Relaxed surfaces of Hf6N5 (C2/m)

Miller indices refer to the conventional cell with roughly a = 5.6 Å, b = 9.6 Å, c = 5.5 Å, beta = 109.7°. A slab's termination, or an adsorbate's site, needn't be the most stable one. Unless it was free, the lattice is the bulk crystal's, which may come from another functional.

A (10-1) slab (24 Hf and 20 N atoms), relaxed in r2SCAN:
44
Lattice="6.3838 0 0 0 9.5895 0 0 0 21.8682" pbc="T T F"
N 4.794 1.606 7.444
N 4.794 7.984 7.444
N 1.578 1.607 7.48
N 1.595 4.795 7.486
N 1.578 7.982 7.48
Hf 3.208 0 7.626
Hf 0.034 3.147 7.613
Hf 3.147 3.121 7.632
Hf 0.034 6.442 7.613
Hf 3.147 6.468 7.632
Hf 6.355 0 7.666
N 6.372 3.16 9.728
N 6.372 6.43 9.728
N 0.008 0 9.766
Hf 4.758 1.589 9.849
N 3.195 3.211 9.759
Hf 1.601 4.795 9.762
N 3.195 6.378 9.759
Hf 4.758 8 9.849
Hf 1.603 1.614 9.859
Hf 4.777 4.795 9.866
Hf 1.603 7.975 9.859
Hf 0.008 0 12.002
Hf 0.027 3.205 12.019
Hf 3.182 3.181 12.009
Hf 0.027 6.384 12.019
Hf 3.182 6.409 12.009
Hf 3.184 0 12.106
N 1.59 1.583 12.11
N 4.796 1.635 12.14
N 4.776 4.795 12.102
N 1.59 8.006 12.11
N 4.796 7.954 12.14
Hf 1.638 1.674 14.236
Hf 1.577 4.795 14.242
Hf 4.813 4.795 14.202
Hf 1.638 7.916 14.236
Hf 4.75 1.648 14.255
Hf 4.75 7.942 14.255
N 3.189 0 14.382
N 3.207 3.187 14.388
N 6.375 3.189 14.424
N 3.207 6.402 14.388
N 6.375 6.401 14.424

A (10-1) slab with N added as an adsorbate (24 Hf and 21 N atoms), relaxed in r2SCAN with the first 22 atoms held:
45
Lattice="6.3838 0 0 0 9.5895 0 0 0 21.8682" pbc="T T F"
N 1.578 1.607 6.23
N 4.794 1.606 6.194
N 1.595 4.795 6.236
N 1.578 7.982 6.23
N 4.794 7.984 6.194
Hf 3.208 0 6.376
Hf 6.355 0 6.416
Hf 0.034 3.147 6.363
Hf 3.147 3.121 6.382
Hf 0.034 6.442 6.363
Hf 3.147 6.468 6.382
N 0.008 0 8.516
N 3.195 3.211 8.509
N 6.372 3.16 8.478
Hf 1.601 4.795 8.512
N 3.195 6.378 8.509
N 6.372 6.43 8.478
Hf 1.603 1.614 8.609
Hf 4.758 1.589 8.599
Hf 4.777 4.795 8.616
Hf 1.603 7.975 8.609
Hf 4.758 8 8.599
Hf 0.007 0 10.757
Hf 3.183 0 10.821
Hf 0.034 3.223 10.77
Hf 3.178 3.199 10.767
N 4.785 4.795 10.848
Hf 0.034 6.366 10.77
Hf 3.178 6.39 10.767
N 1.583 1.574 10.875
N 4.81 1.625 10.902
N 1.583 8.015 10.875
N 4.81 7.965 10.903
Hf 1.604 1.628 12.968
Hf 4.791 1.616 12.99
Hf 1.598 4.794 12.971
Hf 4.786 4.795 12.955
Hf 1.604 7.961 12.968
Hf 4.791 7.974 12.99
N 0.009 0 13.107
N 3.192 0 13.128
N 3.208 3.186 13.164
N 6.369 3.187 13.164
N 3.208 6.403 13.163
N 6.369 6.402 13.164

A (131) slab (24 Hf and 20 N atoms), relaxed in r2SCAN:
44
Lattice="7.1425 0 0 2.8658 8.5972 0 0 0 21.8413" pbc="T T F"
N 5.719 2.886 7.442
N 2.904 8.576 7.447
N 2.841 1.44 7.452
N 8.574 4.302 7.518
N 7.151 7.138 7.451
Hf 7.802 2.125 7.642
Hf 3.563 3.46 7.626
Hf 6.494 4.983 7.609
Hf 9.213 6.529 7.62
Hf 5.083 7.974 7.645
Hf 5.017 0.714 7.669
N 0.745 2.153 9.732
N 3.572 3.598 9.732
N 6.432 5.005 9.719
N 2.167 6.435 9.731
Hf 7.115 0.004 9.838
Hf 2.878 1.429 9.847
Hf 5.704 2.866 9.838
Hf 1.45 4.303 9.795
Hf 7.16 7.152 9.832
N 4.963 7.87 9.765
Hf 4.28 5.724 9.868
Hf 4.987 0.713 12.047
Hf 0.733 2.15 12.004
Hf 3.559 3.587 11.995
Hf 6.465 5.012 12.004
Hf 9.285 6.461 12.009
Hf 5.023 7.89 11.973
N 0.006 0.011 12.122
N 2.866 1.418 12.109
N 5.693 2.863 12.109
N 4.34 5.743 12.076
N 7.136 7.178 12.111
Hf 7.085 0.033 14.232
Hf 2.874 1.557 14.215
Hf 5.777 2.892 14.199
Hf 8.563 4.302 14.173
Hf 4.22 5.64 14.196
Hf 7.233 7.085 14.221
N 5.006 0.714 14.324
N 0.718 2.13 14.399
N 3.596 3.576 14.389
N 6.399 5.038 14.394
N 9.294 6.475 14.391

A (131) slab with N added as an adsorbate (24 Hf and 21 N atoms), relaxed in r2SCAN with the first 22 atoms held:
45
Lattice="7.1425 0 0 2.8658 8.5972 0 0 0 21.8413" pbc="T T F"
N 2.841 1.44 6.202
N 5.719 2.886 6.192
N 7.151 7.138 6.201
N 2.904 8.576 6.197
N 8.574 4.302 6.268
Hf 5.017 0.714 6.419
Hf 7.802 2.125 6.392
Hf 3.563 3.46 6.376
Hf 6.494 4.983 6.359
Hf 9.213 6.529 6.37
Hf 5.083 7.974 6.395
N 0.745 2.153 8.482
N 3.572 3.598 8.482
Hf 1.45 4.303 8.545
N 6.432 5.005 8.469
N 2.167 6.435 8.481
N 4.963 7.87 8.515
Hf 7.115 0.004 8.588
Hf 2.878 1.429 8.597
Hf 5.704 2.866 8.588
Hf 4.28 5.724 8.618
Hf 7.16 7.152 8.582
Hf 3.554 3.589 10.749
Hf 9.271 6.442 10.745
Hf 5.022 7.891 10.745
Hf 5.005 0.724 10.776
Hf 0.726 2.174 10.752
Hf 6.485 4.998 10.76
N 4.348 5.755 10.831
N 2.866 1.404 10.872
N 5.686 2.867 10.863
N 7.127 7.192 10.867
N 2.887 8.595 10.888
Hf 1.44 4.305 12.906
Hf 4.246 5.7 12.929
Hf 0.006 0.004 12.968
Hf 2.853 1.496 12.953
Hf 5.76 2.898 12.95
Hf 7.165 7.113 12.952
N 4.996 0.717 13.072
N 0.714 2.122 13.14
N 3.603 3.568 13.146
N 6.401 5.034 13.149
N 9.296 6.486 13.135
N 5.018 7.88 13.073
